Relaxed structures: Pm-3m Sc3InN(111) on R-3m RbDyO2(0001)

2 cells of Sc3InN(111) on 6 of RbDyO2(0001), with [10-1] along [1-100]; the film is strained by −4.7% and −4.7% in the plane and +2.3% along its normal. The learned potential PET-MAD placed the film on the substrate, for up to three pairs of terminations. DFT then relaxed up to 6 Å on each side of the interface, with the rest of the substrate held and the rest of the film rigid, and the same atoms of each slab alone.

The interface (18 Dy, 10 In, 10 N, 36 O, 18 Rb and 30 Sc atoms), relaxed in r2SCAN+rVV10:
122
Lattice="-5.1997 -3.002 0 5.1997 -9.0061 0 0 0 48" pbc="T T F"
Rb 1.603 -9.084 7.399
Rb -0.13 -6.082 7.399
Rb -1.863 -3.079 7.399
O 3.398 -10.044 9.235
O 1.665 -7.042 9.235
O -0.069 -4.04 9.235
O 0.041 -9.98 9.345
O -1.693 -6.978 9.345
O -3.426 -3.976 9.345
Dy 3.473 -7.999 10.329
Dy 1.74 -4.997 10.329
Dy 0.006 -1.995 10.329
Dy 1.717 -11.014 10.476
Dy -0.016 -8.012 10.476
Dy -1.749 -5.01 10.476
O 5.16 -9.027 11.545
O 3.427 -6.024 11.545
O 1.694 -3.022 11.545
O 1.754 -8.991 11.597
O 0.02 -5.989 11.597
O -1.713 -2.987 11.597
Rb 0 -10.007 13.644
Rb -1.733 -7.005 13.644
Rb 1.733 -7.005 13.644
Rb -3.466 -4.003 13.644
Rb 0 -4.003 13.644
Rb -1.733 -1.001 13.644
O 0 -8.005 15.737
O 3.466 -8.005 15.737
O -1.733 -5.003 15.737
O 1.733 -5.003 15.737
O -3.466 -2.001 15.737
O 0 -2.001 15.737
Dy 1.733 -9.006 16.882
Dy 0 -6.004 16.882
Dy 3.466 -6.004 16.882
Dy -1.733 -3.002 16.882
Dy 1.733 -3.002 16.882
Dy 0 0 16.882
O 0 -10.007 18.026
O -1.733 -7.005 18.026
O 1.733 -7.005 18.026
O -3.466 -4.003 18.026
O 0 -4.003 18.026
O -1.733 -1.001 18.026
Rb 0 -8.005 20.12
Rb 3.466 -8.005 20.12
Rb -1.733 -5.003 20.12
Rb 1.733 -5.003 20.12
Rb -3.466 -2.001 20.12
Rb 0 -2.001 20.12
O -1.693 -8.994 22.211
O 1.711 -9.031 22.157
O -3.429 -5.987 22.211
O -0.024 -6.025 22.151
O -5.168 -2.993 22.217
O -1.758 -3.022 22.157
Dy 1.746 -7.012 23.279
Dy 0.009 -4.001 23.276
Dy -1.727 -1.006 23.301
Dy -0.012 -10.023 23.429
Dy -1.73 -7.012 23.437
Dy -3.479 -4.018 23.428
O 3.413 -8.039 24.386
O 1.696 -5.033 24.363
O -0.049 -2.045 24.39
O 0.07 -7.972 24.482
O -1.659 -4.972 24.483
O -3.407 -1.98 24.482
Rb 1.769 -8.989 26.407
Rb 0.259 -5.864 26.395
Rb -1.662 -3.012 26.4
N 0.506 -10.151 29.09
N 0.474 -4.154 29.078
Sc 4.813 -8.668 29.944
Sc -0.379 -8.661 30.008
Sc 2.233 -4.141 29.952
Sc -0.365 -2.652 30.038
Sc 2.204 -10.167 30.085
Sc -0.36 -5.632 30.082
In 2.22 -7.156 30.232
In -2.97 -4.15 30.248
N -1.251 -7.158 31.457
N -1.231 -1.142 31.467
Sc 3.1 -8.648 32.74
Sc 0.484 -7.162 32.749
Sc -2.114 -5.657 32.742
Sc 3.082 -5.651 32.729
Sc 0.498 -1.137 32.737
In 0.494 -10.153 32.798
In 0.492 -4.152 32.798
Sc -2.095 -2.646 32.758
N 2.225 -7.152 34.081
N -2.972 -4.151 34.083
Sc 1.359 -8.652 35.386
In -1.241 -7.151 35.386
Sc 3.959 -7.151 35.386
Sc 1.359 -5.65 35.386
Sc -1.241 -4.149 35.386
Sc -3.84 -2.648 35.386
Sc 1.359 -2.648 35.386
In -1.241 -1.147 35.386
N 0.493 -10.156 36.689
N 0.493 -4.152 36.689
Sc 2.23 -10.156 37.998
Sc -0.371 -8.652 37.999
Sc 4.827 -8.655 38.002
In 2.228 -7.154 37.996
Sc -0.373 -5.653 38.002
In -2.972 -4.152 37.996
Sc 2.23 -4.152 37.998
Sc -0.371 -2.648 37.999
N -1.239 -7.156 39.299
N -1.239 -1.152 39.299
In 0.498 -10.156 40.646
Sc 3.112 -8.687 40.627
Sc 0.463 -7.155 40.624
Sc -2.088 -5.685 40.627
Sc 3.115 -5.627 40.627
In 0.498 -4.152 40.646
Sc -2.085 -2.625 40.627
Sc 0.463 -1.151 40.624

The strained slab of Pm-3m Sc3InN(111) alone (10 In, 10 N and 30 Sc atoms), relaxed in r2SCAN+rVV10:
50
Lattice="-5.1997 -3.002 0 5.1997 -9.0061 0 0 0 25.6" pbc="T T F"
N 0.501 -10.16 7.044
N 0.501 -4.156 7.044
Sc 2.226 -10.161 7.934
Sc -0.362 -8.666 7.933
Sc 4.839 -8.652 7.935
Sc -0.36 -5.65 7.935
Sc 2.226 -4.157 7.934
Sc -0.362 -2.662 7.933
In 2.235 -7.16 8.152
In -2.964 -4.158 8.152
N -1.231 -7.159 9.374
N -1.231 -1.155 9.374
In 0.502 -10.162 10.718
Sc 3.101 -8.66 10.658
Sc 0.502 -7.159 10.659
Sc -2.098 -5.658 10.658
Sc 3.102 -5.658 10.659
In 0.502 -4.158 10.718
Sc -2.098 -2.656 10.659
Sc 0.502 -1.155 10.659
N 2.236 -7.16 12.002
N -2.964 -4.157 12.002
Sc 1.369 -8.66 13.304
In -1.231 -7.159 13.304
Sc 3.968 -7.159 13.304
Sc 1.368 -5.658 13.304
Sc -1.231 -4.157 13.304
Sc -3.831 -2.656 13.304
Sc 1.369 -2.656 13.304
In -1.231 -1.155 13.304
N 0.502 -10.164 14.607
N 0.502 -4.16 14.607
Sc 2.239 -10.164 15.916
Sc -0.362 -8.66 15.917
Sc 4.836 -8.663 15.919
In 2.237 -7.162 15.914
Sc -0.364 -5.661 15.919
In -2.962 -4.16 15.914
Sc 2.239 -4.16 15.916
Sc -0.362 -2.656 15.917
N -1.229 -7.164 17.217
N -1.229 -1.16 17.217
Sc 3.121 -8.695 18.544
Sc 0.472 -7.163 18.542
Sc -2.079 -5.693 18.544
Sc 3.124 -5.635 18.544
Sc -2.076 -2.633 18.544
Sc 0.472 -1.159 18.542
In 0.507 -10.164 18.564
In 0.507 -4.16 18.564

The interface (18 Dy, 10 In, 10 N, 36 O, 18 Rb and 30 Sc atoms), relaxed in r2SCAN+rVV10:
122
Lattice="-5.1997 -3.002 0 5.1997 -9.0061 0 0 0 48" pbc="T T F"
Rb 1.603 -9.084 6.853
Rb -0.13 -6.082 6.853
Rb -1.863 -3.079 6.853
O 3.398 -10.044 8.689
O 1.665 -7.042 8.689
O -0.069 -4.04 8.689
O 0.041 -9.98 8.799
O -1.693 -6.978 8.799
O -3.426 -3.976 8.799
Dy 3.473 -7.999 9.783
Dy 1.74 -4.997 9.783
Dy 0.006 -1.995 9.783
Dy 1.717 -11.014 9.931
Dy -0.016 -8.012 9.931
Dy -1.749 -5.01 9.931
O 5.16 -9.027 10.999
O 3.427 -6.024 10.999
O 1.694 -3.022 10.999
O 1.754 -8.991 11.052
O 0.02 -5.989 11.052
O -1.713 -2.987 11.052
Rb 0 -10.007 13.098
Rb -1.733 -7.005 13.098
Rb 1.733 -7.005 13.098
Rb -3.466 -4.003 13.098
Rb 0 -4.003 13.098
Rb -1.733 -1.001 13.098
O 0 -8.005 15.191
O 3.466 -8.005 15.191
O -1.733 -5.003 15.191
O 1.733 -5.003 15.191
O -3.466 -2.001 15.191
O 0 -2.001 15.191
Dy 1.733 -9.006 16.336
Dy 0 -6.004 16.336
Dy 3.466 -6.004 16.336
Dy -1.733 -3.002 16.336
Dy 1.733 -3.002 16.336
Dy 0 0 16.336
O 0 -10.007 17.48
O -1.733 -7.005 17.48
O 1.733 -7.005 17.48
O -3.466 -4.003 17.48
O 0 -4.003 17.48
O -1.733 -1.001 17.48
Rb 0 -8.005 19.574
Rb 3.466 -8.005 19.574
Rb -1.733 -5.003 19.574
Rb 1.733 -5.003 19.574
Rb -3.466 -2.001 19.574
Rb 0 -2.001 19.574
O 1.703 -9.021 21.613
O -0.03 -6.019 21.616
O -1.763 -3.018 21.615
O 0.037 -11.984 21.673
O -1.701 -8.984 21.674
O -3.432 -5.983 21.675
Dy 3.475 -10 22.727
Dy 1.738 -6.997 22.736
Dy 0.007 -4 22.738
Dy -0.012 -10.012 22.883
Dy -1.752 -7.013 22.879
Dy -3.476 -4.006 22.889
O 3.415 -8.035 23.843
O -0.05 -2.026 23.84
O 0.063 -7.97 23.949
O 1.677 -5.035 23.852
O 1.804 -10.963 23.956
O -1.671 -4.963 23.954
Rb 1.861 -8.926 25.806
Rb 0.042 -5.979 25.817
Rb -1.567 -2.893 25.818
Sc -0.796 -10.298 29.589
Sc -3.479 -5.846 29.585
Sc 1.74 -5.77 29.645
Sc -3.471 -2.772 29.642
Sc 1.748 -8.827 29.692
In -0.837 -7.303 29.659
Sc -0.825 -4.309 29.69
In -0.855 -1.306 29.655
N 0.879 -10.311 31.014
N 0.893 -4.298 31.012
Sc 0.007 -11.808 32.298
Sc 2.609 -10.314 32.318
Sc 0.013 -8.808 32.306
Sc -2.574 -7.294 32.299
In 2.619 -7.302 32.27
Sc 0.031 -5.798 32.318
In -2.582 -4.301 32.269
Sc 0.024 -2.797 32.305
N -0.846 -7.303 33.614
N -0.849 -1.301 33.614
In 0.886 -10.306 34.934
Sc -1.714 -8.805 34.934
Sc 3.486 -8.805 34.934
Sc 0.886 -7.304 34.934
Sc -1.714 -5.803 34.934
Sc -4.314 -4.302 34.934
In 0.886 -4.302 34.934
Sc -1.714 -2.801 34.934
N 2.62 -7.306 36.231
N -2.58 -4.304 36.231
In -0.845 -7.306 37.5
In -0.845 -1.302 37.5
Sc -0.843 -10.308 37.574
Sc 1.755 -8.807 37.577
Sc -3.445 -5.805 37.577
Sc 1.753 -5.803 37.574
Sc -0.843 -4.304 37.574
Sc -3.447 -2.801 37.574
N 0.888 -10.311 38.851
N 0.888 -4.307 38.851
In 2.621 -7.308 40.027
In -2.579 -4.306 40.027
Sc 0.011 -11.825 40.292
Sc 2.639 -10.312 40.289
Sc 0.012 -8.795 40.293
Sc -2.561 -7.31 40.289
Sc 0.011 -5.821 40.292
Sc 0.012 -2.791 40.293
N -0.847 -7.309 41.199
N -0.847 -1.304 41.199

The strained slab of Pm-3m Sc3InN(111) alone (10 In, 10 N and 30 Sc atoms), relaxed in r2SCAN+rVV10:
50
Lattice="-5.1997 -3.002 0 5.1997 -9.0061 0 0 0 25.6" pbc="T T F"
Sc -0.809 -10.304 6.994
Sc 1.734 -8.835 6.995
In -0.846 -7.304 7.042
Sc -3.466 -5.833 6.995
Sc 1.735 -5.769 7
Sc -0.809 -4.3 6.994
Sc -3.465 -2.767 7
In -0.846 -1.3 7.042
N 0.886 -10.304 8.377
N 0.886 -4.3 8.377
In 2.619 -7.301 9.633
In -2.58 -4.299 9.633
Sc 0.02 -11.802 9.671
Sc 2.617 -10.303 9.672
Sc 0.02 -8.804 9.669
Sc -2.583 -7.301 9.672
Sc 0.02 -5.798 9.671
Sc 0.02 -2.8 9.67
N -0.847 -7.302 10.979
N -0.847 -1.298 10.979
In 0.887 -10.304 12.298
Sc -1.713 -8.803 12.298
Sc 3.486 -8.803 12.298
Sc 0.886 -7.302 12.298
Sc -1.713 -5.801 12.298
Sc -4.313 -4.3 12.298
In 0.886 -4.3 12.298
Sc -1.713 -2.799 12.298
N 2.62 -7.305 13.596
N -2.579 -4.303 13.596
Sc -0.843 -10.306 14.939
Sc 1.756 -8.805 14.941
In -0.845 -7.304 14.865
Sc -3.444 -5.803 14.941
Sc 1.753 -5.801 14.938
Sc -0.843 -4.302 14.939
Sc -3.446 -2.799 14.938
In -0.845 -1.3 14.865
N 0.888 -10.309 16.215
N 0.888 -4.305 16.215
In 2.621 -7.306 17.392
In -2.578 -4.304 17.392
Sc 0.012 -11.823 17.656
Sc 2.639 -10.31 17.653
Sc 0.013 -8.793 17.657
Sc -2.56 -7.308 17.653
Sc 0.012 -5.819 17.656
Sc 0.013 -2.789 17.657
N -0.846 -7.307 18.564
N -0.846 -1.303 18.564
